Relaxed surfaces of SnH4 (C2/c)

Miller indices refer to the conventional cell with roughly a = 8.9 Å, b = 4.5 Å, c = 8.8 Å, beta = 119.3°. A slab's termination, or an adsorbate's site, needn't be the most stable one. Unless it was free, the lattice is the bulk crystal's, which may come from another functional.

A (001) slab (16 H and 4 Sn atoms), relaxed in r2SCAN+rVV10:
20
Lattice="4.4128 0 0 2.2064 4.4198 0 0 0 28.2164" pbc="T T F"
H 3.338 1.14 7.032
H 3.602 3.887 8.122
Sn 2.387 0.827 8.415
H 1.393 2.176 8.752
H 3.403 0.519 9.753
H 3.198 3.394 10.908
H 5.189 1.65 11.793
Sn 4.203 2.977 12.226
H 5.195 4.304 12.64
H 3.223 2.559 13.563
H 1.19 1.045 14.654
H 5.837 3.72 15.576
Sn 4.623 0.628 15.991
H 3.637 1.954 16.423
H 1.215 0.211 17.309
H 5.423 3.085 18.464
H 3.019 1.429 19.464
Sn 2.026 2.778 19.801
H 3.017 4.137 20.094
H 5.487 2.465 21.184

A (10-1) slab (32 H and 8 Sn atoms), relaxed in r2SCAN+rVV10:
40
Lattice="4.4128 0 0 0 8.5866 0 0 0 27.8949" pbc="T T F"
H 1.053 0.069 7.049
H 1.153 4.362 7.049
H 3.524 2.067 7.125
H 3.095 6.36 7.125
Sn 0.105 1.053 8.075
Sn 2.101 5.346 8.075
H 1.132 2.01 9.049
H 1.075 6.303 9.049
H 3.541 0.065 9.067
H 3.078 4.359 9.067
H 3.246 2.258 11.004
H 0.819 4.225 11.029
H 3.373 6.551 11.004
H 1.388 8.519 11.029
Sn 4.239 3.229 12
Sn 2.38 7.522 12
H 0.811 2.228 12.974
H 3.247 4.204 12.993
H 1.395 6.521 12.974
H 3.372 8.498 12.993
H 1.041 0.135 14.901
H 3.018 2.112 14.921
H 1.166 4.428 14.901
H 3.602 6.405 14.921
Sn 2.033 1.11 15.895
Sn 0.173 5.403 15.895
H 3.025 0.114 16.866
H 1.04 2.082 16.891
H 3.594 4.407 16.866
H 1.167 6.375 16.891
H 3.338 2.329 18.846
H 1.334 4.274 18.828
H 3.281 6.623 18.846
H 0.872 8.567 18.828
Sn 2.312 3.286 19.82
Sn 4.308 7.58 19.82
H 1.318 2.272 20.77
H 3.259 4.27 20.846
H 0.888 6.565 20.77
H 3.36 8.564 20.846

A (10-3) slab (64 H and 16 Sn atoms), relaxed in r2SCAN+rVV10:
80
Lattice="4.4128 0 0 0 23.0858 0 0 0 27.1378" pbc="T T F"
H 3.257 0.594 7.128
H 3.362 12.137 7.128
Sn 4.229 0.602 8.533
H 0.803 1.996 8.533
H 1.094 7.713 8.512
H 1.403 10.752 8.547
Sn 2.391 12.144 8.533
H 1.404 13.538 8.533
H 1.113 19.256 8.512
H 0.803 22.295 8.547
H 3.578 9.293 9.771
H 3.041 20.836 9.771
H 3.224 0.609 9.914
H 3.179 3.626 9.915
Sn 0.134 7.894 9.913
H 3.395 12.152 9.914
H 3.44 15.168 9.915
Sn 2.072 19.436 9.913
H 3.534 6.53 10.083
H 3.086 18.073 10.083
Sn 2.253 3.735 11.345
H 1.255 5.119 11.27
H 1.144 8.034 11.283
Sn 4.366 15.278 11.345
H 0.952 16.662 11.27
H 1.063 19.576 11.283
H 1.275 2.344 11.501
H 1.054 11.069 11.454
H 0.932 13.887 11.501
H 1.153 22.612 11.454
H 3.294 3.855 12.695
H 3.326 15.398 12.695
H 3.04 9.678 12.837
Sn 2.046 11.068 12.846
H 3.579 21.221 12.837
Sn 0.161 22.611 12.846
H 3.589 0.922 12.855
H 3.258 6.855 12.902
H 3.03 12.465 12.855
H 3.361 18.398 12.902
H 1.051 11.059 14.235
H 1.155 22.601 14.235
H 0.824 5.448 14.283
Sn 4.252 6.845 14.292
H 0.834 8.235 14.301
H 1.383 16.991 14.283
Sn 2.367 18.388 14.292
H 1.373 19.778 14.301
H 1.119 2.515 14.443
H 1.087 14.058 14.443
H 3.138 4.027 15.637
H 3.481 15.57 15.637
H 3.26 6.844 15.684
H 3.359 18.387 15.684
Sn 2.159 2.635 15.792
Sn 0.047 14.178 15.792
H 3.158 1.251 15.868
H 3.35 9.88 15.855
H 3.461 12.794 15.868
H 3.269 21.422 15.855
H 1.327 11.383 17.055
H 0.879 22.926 17.055
H 1.233 2.745 17.223
H 1.188 5.762 17.224
Sn 2.341 10.02 17.225
H 0.973 14.288 17.223
H 1.018 17.304 17.224
Sn 4.279 21.563 17.225
H 1.372 8.62 17.367
H 0.835 20.163 17.367
H 3.61 4.375 18.605
Sn 0.184 5.769 18.605
H 3.61 7.161 18.591
H 3.3 10.2 18.626
H 3.009 15.918 18.605
Sn 2.022 17.312 18.605
H 3.009 18.704 18.591
H 3.319 21.743 18.626
H 1.156 5.776 20.009
H 1.051 17.319 20.009

A (20-1) slab (24 H and 6 Sn atoms), relaxed in r2SCAN+rVV10:
30
Lattice="4.4128 0 0 2.2064 7.5231 0 0 0 28.0098" pbc="T T F"
H 3.099 6.47 7.216
H 5.663 4.54 8.016
Sn 2.131 5.919 8.51
H 5.455 7.152 8.964
H 3.69 2.616 9.23
H 3.126 5.516 9.837
H 1.262 0.937 10.242
Sn 4.649 2.259 10.596
H 1.2 3.616 10.99
H 5.242 6.469 11.637
H 3.644 1.861 11.917
H 3.262 4.725 12.561
Sn 4.231 6.077 12.956
H 3.214 7.405 13.309
H 1.425 2.771 13.691
H 5.195 5.71 14.318
H 3.405 1.076 14.7
Sn 2.388 2.404 15.054
H 3.357 3.756 15.449
H 2.976 6.62 16.093
H 1.377 2.012 16.373
H 5.419 4.865 17.02
Sn 1.97 6.221 17.413
H 3.151 0.021 17.768
H 3.493 2.965 18.173
H 2.929 5.865 18.78
H 1.164 1.329 19.046
Sn 4.488 2.562 19.5
H 5.369 3.941 19.994
H 3.52 2.011 20.794

A (30-1) slab (72 H and 18 Sn atoms), relaxed in r2SCAN+rVV10:
90
Lattice="4.4128 0 0 0 23.1541 0 0 0 29.9749" pbc="T T F"
H 0.956 0.277 7.309
H 3.513 21.675 8.426
H 3.813 4.295 8.625
H 3.08 16.049 8.555
Sn 4.395 23.117 8.676
H 3.308 1.259 8.903
H 1.225 14.287 9.667
H 1.34 2.75 9.909
H 0.658 8.538 9.903
Sn 2.108 15.728 9.922
H 1.487 20.003 9.919
Sn 0.342 4.133 10.04
H 0.972 22.951 10.056
H 1.332 5.514 10.221
H 1.021 17.023 10.157
H 3.168 6.908 11.139
H 3.621 12.598 11.17
H 3.458 18.517 11.216
Sn 4.131 8.31 11.311
H 3.1 15.554 11.3
Sn 2.443 19.889 11.33
H 3.732 3.971 11.396
H 3.108 9.659 11.532
H 3.416 21.286 11.48
H 3.114 1.063 11.662
H 1.183 11.121 12.475
Sn 0.16 12.488 12.583
H 0.744 8.131 12.663
H 1.126 13.89 12.735
H 1.434 19.738 12.699
H 0.828 16.829 12.91
H 1.127 22.676 12.881
Sn 2.099 0.92 13.027
H 1.522 5.177 12.957
H 1.085 2.293 13.13
H 3.56 12.332 13.949
H 3.252 15.287 14.125
H 2.9 9.379 14.238
H 3.514 3.72 14.275
Sn 4.227 16.682 14.276
H 3.637 20.975 14.291
H 3.058 0.807 14.437
Sn 2.505 5.099 14.351
H 3.481 6.5 14.433
H 3.218 18.058 14.389
H 0.931 7.88 15.542
H 1.355 13.573 15.538
Sn 1.908 9.281 15.624
H 1.195 19.476 15.586
H 1.513 5.001 15.737
H 0.899 10.66 15.7
H 0.776 16.559 15.684
Sn 0.185 20.852 15.699
H 1.161 22.247 15.85
H 0.853 2.048 16.026
H 3.327 12.087 16.844
Sn 2.314 13.46 16.948
H 2.891 9.203 17.018
H 3.286 14.858 17.094
H 3.585 20.705 17.065
H 3.287 0.49 17.24
H 3.668 6.249 17.312
H 2.979 17.796 17.276
Sn 4.252 1.892 17.392
H 3.23 3.259 17.5
H 1.299 13.317 18.313
H 1.305 4.721 18.443
H 0.997 16.248 18.495
H 0.681 10.409 18.579
Sn 1.97 17.645 18.645
Sn 0.281 6.07 18.664
H 1.313 21.98 18.675
H 0.791 1.782 18.805
H 1.245 7.472 18.836
H 0.955 19.017 18.759
H 3.081 8.866 19.753
H 3.391 20.511 19.818
Sn 4.07 10.247 19.935
H 3.441 14.583 19.919
H 3.755 5.842 20.072
H 3.073 11.63 20.065
H 2.926 17.531 20.056
Sn 2.305 21.806 20.053
H 3.188 0.093 20.308
H 1.104 13.121 21.072
H 0.6 10.085 21.35
Sn 0.018 14.417 21.299
H 1.333 21.485 21.42
H 0.9 15.859 21.549
H 3.457 14.103 22.666

A (11-2) slab (32 H and 8 Sn atoms), relaxed in r2SCAN+rVV10:
40
Lattice="4.9399 0 0 -3.1995 9.496 0 0 0 27.2554" pbc="T T F"
H 4.395 1.55 7.112
H -1.024 4.728 8.038
H 1.335 6.124 8.521
H -1.105 7.465 8.592
Sn 4.069 1.134 8.735
Sn -0.314 5.992 8.941
H 2.379 1.086 8.988
H 1.533 9.092 9.071
H -0.186 2.299 9.777
H 2.055 3.93 10.289
H -0.453 5.652 10.609
H 1.88 7.19 11.267
H -0.681 8.602 11.606
Sn 1.981 3.502 11.94
H 0.076 0.402 11.966
H 2.76 1.996 12.159
Sn -2.286 8.422 12.164
H 0.349 3.375 12.43
H 2.762 4.701 12.874
H 0.083 6.313 13.434
H -2.285 8.006 13.822
H 3.176 0.123 14.381
H 0.649 1.449 14.825
H 3.178 2.828 15.096
Sn 0.085 5.898 15.092
Sn 3.957 1.322 15.315
H 0.922 4.421 15.29
H -1.521 5.718 15.649
H 0.858 7.129 15.988
H -1.749 8.668 16.647
H 3.883 0.893 16.967
H 1.184 2.525 17.478
H 1.205 5.227 18.184
H 3.559 3.737 18.267
Sn -1.888 8.328 18.314
Sn 1.869 3.69 18.521
H -1.097 6.855 18.664
H 1.403 8.195 18.735
H 2.022 0.096 19.217
H 1.543 3.273 20.143

A (11-3) slab (40 H and 10 Sn atoms), relaxed in r2SCAN+rVV10:
50
Lattice="4.9399 0 0 -0.2306 12.3112 0 0 0 26.3465" pbc="T T F"
H 4.436 0.609 7.081
H 3.995 3.996 7.113
H 4.019 6.792 7.072
H 1.46 5.377 7.335
Sn 4.742 5.397 7.741
Sn 4.129 0.638 8.76
H 2.441 0.65 9.035
H 4.812 2.043 9.446
H 4.569 5.43 9.439
H 1.921 9.902 9.464
H 4.577 11.562 9.487
H 2.127 3.712 9.554
H 1.976 7.114 9.61
H 4.347 8.563 9.768
Sn 2.691 8.557 10.183
Sn 2.039 3.731 11.259
H 0.405 3.718 11.756
H 2.831 2.344 11.869
H 2.798 5.142 11.853
H 2.522 8.64 11.88
H 0.054 6.848 11.982
H 0.112 0.777 12.093
H -0.074 10.292 12.096
H 2.314 11.726 12.069
Sn 0.709 11.704 12.655
Sn 0.058 6.86 13.691
H 0.886 5.476 14.254
H 3.393 6.838 14.277
H 0.842 8.272 14.25
H 0.713 11.716 14.364
H 3.14 1.111 14.493
H 3.107 3.909 14.478
H 3.185 9.924 14.466
H 0.593 2.535 14.59
Sn 3.899 2.522 15.087
Sn 3.017 10.007 16.164
H 1.36 10.001 16.578
H 3.731 11.45 16.736
H 3.811 2.541 16.792
H 1.369 0.823 16.907
H 1.125 4.21 16.901
H 1.13 7.002 16.86
H 3.786 8.662 16.883
H 3.496 5.603 17.312
Sn 1.809 5.615 17.587
Sn 1.196 0.856 18.605
H 4.478 0.876 19.011
H 1.942 2.257 19.234
H 1.502 5.644 19.265
H 1.688 11.772 19.275

A (31-2) slab (48 H and 12 Sn atoms), relaxed in r2SCAN+rVV10:
60
Lattice="7.9591 0 0 -1.9858 7.5843 0 0 0 29.3822" pbc="T T F"
H 3.251 5.329 7.225
H -0.189 3.987 7.492
H 6.832 1.438 8.131
H 1.612 1.955 8.137
Sn 0.07 2.61 8.467
H 2.01 7.437 8.583
Sn 2.966 6.032 8.754
H -0.671 6.163 9.371
H 4.451 6.439 9.485
H 4.908 3.548 9.595
H 2.142 4.904 9.743
H -0.026 3.059 10.112
H 2.854 1.943 10.575
Sn 4.429 2.524 10.881
H 5.528 1.219 10.967
Sn -0.822 6.584 11.019
H 0.214 0.416 11.154
H 0.73 6.876 11.67
H 6.387 5.312 11.879
H 3.478 6.126 12.079
H 4.438 3.399 12.346
H 1.375 4.233 12.365
H 7.184 2.534 12.912
H 1.843 1.687 13.385
Sn 0.78 3.025 13.418
H 4.342 0.586 13.623
Sn 3.414 6.826 13.633
H 4.978 7.339 14.09
H -0.197 6.517 14.375
H 5.617 4.492 14.625
H 2.835 5.675 14.757
H 0.689 3.65 15.007
H 3.473 2.828 15.292
Sn 5.037 3.341 15.75
H 6.095 1.997 15.76
H 0.635 0.896 15.998
Sn -0.288 7.142 15.964
H 3.253 0.049 16.47
H -0.883 5.934 17.018
H 4.013 6.769 17.036
H 4.973 4.041 17.303
H 2.064 4.855 17.504
H -0.238 3.291 17.712
H 2.264 2.167 18.228
H 4.909 1.364 18.415
Sn 1.314 3.583 18.364
Sn 6.007 0.059 18.501
H 7.582 0.639 18.807
H 0.518 7.108 19.27
H 6.309 5.263 19.639
H 3.543 6.619 19.788
H 4 3.729 19.897
H 1.163 4.004 20.011
Sn 5.485 4.135 20.628
H 6.441 2.73 20.799
Sn 0.422 7.557 20.915
H 0.866 0.627 21.246
H 3.604 1.145 21.251
H 0.681 6.18 21.891
H 5.2 4.838 22.157

A (20-3) slab (40 H and 10 Sn atoms), relaxed in r2SCAN+rVV10:
50
Lattice="4.4128 0 0 -2.2064 11.3987 0 0 0 29.9398" pbc="T T F"
H 1.08 10.473 7.127
H 0.813 0.972 7.771
Sn 2.055 11.1 8.381
H 3.234 3.162 8.5
H -1.348 9.863 8.984
H 1.297 5.005 9.283
H 3.263 0.29 9.635
Sn 2.289 3.718 9.81
H -1.029 7.081 9.939
H 1.309 2.445 10.388
H 0.91 8.953 10.662
H 3.318 4.262 11.06
Sn -0.1 7.699 11.234
H -1.011 11.23 11.511
H 0.867 6.451 11.887
H 3.61 1.647 12.242
H -1.139 8.313 12.442
Sn 0.193 0.37 12.786
H 1.047 3.814 13.003
H 1.418 10.477 13.323
H 3.029 5.671 13.666
H 1.179 0.922 14.07
Sn 2.043 4.407 14.259
H 1.151 7.835 14.416
H 3.034 3.145 14.845
H -0.828 9.686 15.094
H 1.055 4.996 15.524
Sn 0.163 8.424 15.68
H 3.234 0.51 15.87
H -0.822 7.16 16.274
H 0.789 2.354 16.617
H 1.159 9.017 16.937
Sn -0.193 1.062 17.154
H 3.346 4.518 17.497
H -1.404 11.184 17.698
H 1.34 6.38 18.052
H 3.217 1.601 18.429
Sn 2.307 5.132 18.706
H -1.111 8.569 18.879
H 1.297 3.878 19.278
H 0.897 10.387 19.552
H 3.235 5.75 20
Sn -0.083 9.113 20.13
H 1.15 1.142 20.305
H 0.909 7.826 20.657
H 3.554 2.968 20.956
H -1.028 9.669 21.44
Sn 0.151 1.731 21.559
H 3.6 0.46 22.169
H 1.126 2.358 22.812
